Relaxed surfaces of YFeSi (P4/nmm)

Miller indices refer to the conventional cell with roughly a = 4.0 Å, c = 6.5 Å. A slab's termination, or an adsorbate's site, needn't be the most stable one. Unless it was free, the lattice is the bulk crystal's, which may come from another functional.

A (100) slab (6 Fe, 6 Si and 6 Y atoms), relaxed in RPBE:
18
Lattice="4.0667 0 0 0 6.5818 0 0 0 25.4667" pbc="T T F"
Y 3.05 1.817 7.562
Si 3.05 5.446 7.622
Fe 1.017 6.499 7.802
Y 1.017 4.474 9.636
Fe 3.05 0.029 9.72
Si 1.017 1.203 9.706
Fe 1.017 0.006 11.718
Y 3.05 2.086 11.729
Si 3.05 5.409 11.714
Y 1.017 4.496 13.737
Fe 3.05 6.575 13.748
Si 1.017 1.172 13.753
Fe 1.017 6.552 15.747
Y 3.05 2.108 15.831
Si 3.05 5.379 15.76
Fe 3.05 0.082 17.665
Si 1.017 1.136 17.845
Y 1.017 4.765 17.904

A (100) slab with O added as an adsorbate (12 Fe, 1 O, 12 Si and 12 Y atoms), relaxed in RPBE with the first 18 atoms held:
37
Lattice="4.0667 6.5818 0 -4.0667 6.5818 0 0 0 25.4667" pbc="T T F"
Y -1.017 1.817 6.312
Y -1.017 8.399 6.312
Si -1.017 5.446 6.372
Si 3.05 5.446 6.372
Fe -3.05 6.499 6.552
Fe 1.017 6.499 6.552
Y 1.017 4.474 8.386
Y 1.017 11.056 8.386
Fe -1.017 6.611 8.47
Fe 3.05 6.611 8.47
Si -3.05 7.785 8.456
Si 1.017 7.785 8.456
Y -1.017 2.086 10.479
Si -1.017 5.409 10.464
Si 3.05 5.409 10.464
Fe -3.05 6.588 10.468
Fe 1.017 6.588 10.468
Y -1.017 8.668 10.479
Y 1.02 4.525 12.503
Fe -1.017 6.586 12.488
Fe 3.05 6.558 12.513
Si -3.054 7.759 12.494
Si 1.021 7.759 12.494
Y 1.013 11.107 12.503
Y -1.017 2.155 14.487
Si -1.017 5.477 14.514
Fe -3.059 6.601 14.518
Fe 1.026 6.601 14.518
Y -1.017 8.724 14.495
Si 3.05 5.394 14.584
Fe 3.05 6.772 16.412
Fe -1.017 6.723 16.522
Si -3.04 7.828 16.487
Si 1.006 7.828 16.487
Y 0.864 4.613 16.729
Y 1.169 11.195 16.729
O -1.017 5.097 17.623

A (100) slab with O added as an adsorbate (12 Fe, 1 O, 12 Si and 12 Y atoms), relaxed in RPBE with the first 18 atoms held:
37
Lattice="4.0667 6.5818 0 -4.0667 6.5818 0 0 0 25.4667" pbc="T T F"
Y -1.017 1.817 6.312
Y -1.017 8.399 6.312
Si -1.017 5.446 6.372
Si 3.05 5.446 6.372
Fe -3.05 6.499 6.552
Fe 1.017 6.499 6.552
Y 1.017 4.474 8.386
Y 1.017 11.056 8.386
Fe -1.017 6.611 8.47
Fe 3.05 6.611 8.47
Si -3.05 7.785 8.456
Si 1.017 7.785 8.456
Y -1.017 2.086 10.479
Si -1.017 5.409 10.464
Si 3.05 5.409 10.464
Fe -3.05 6.588 10.468
Fe 1.017 6.588 10.468
Y -1.017 8.668 10.479
Y 1.017 4.479 12.417
Fe -1.017 6.572 12.493
Fe 3.051 6.572 12.493
Si -3.05 7.729 12.521
Si 1.017 7.731 12.538
Y 1.017 11.022 12.455
Si -1.001 5.31 14.445
Si 3.035 5.31 14.445
Fe -3.05 6.42 14.452
Fe 1.017 6.484 14.5
Y -0.901 2.1 14.7
Y -1.132 8.682 14.7
O 1.017 2.599 16.165
Fe -1.002 6.534 16.353
Fe 3.035 6.534 16.353
Si -3.05 7.466 16.635
Si 1.017 7.671 16.567
Y 1.017 11.214 16.636
Y 1.017 4.742 16.735
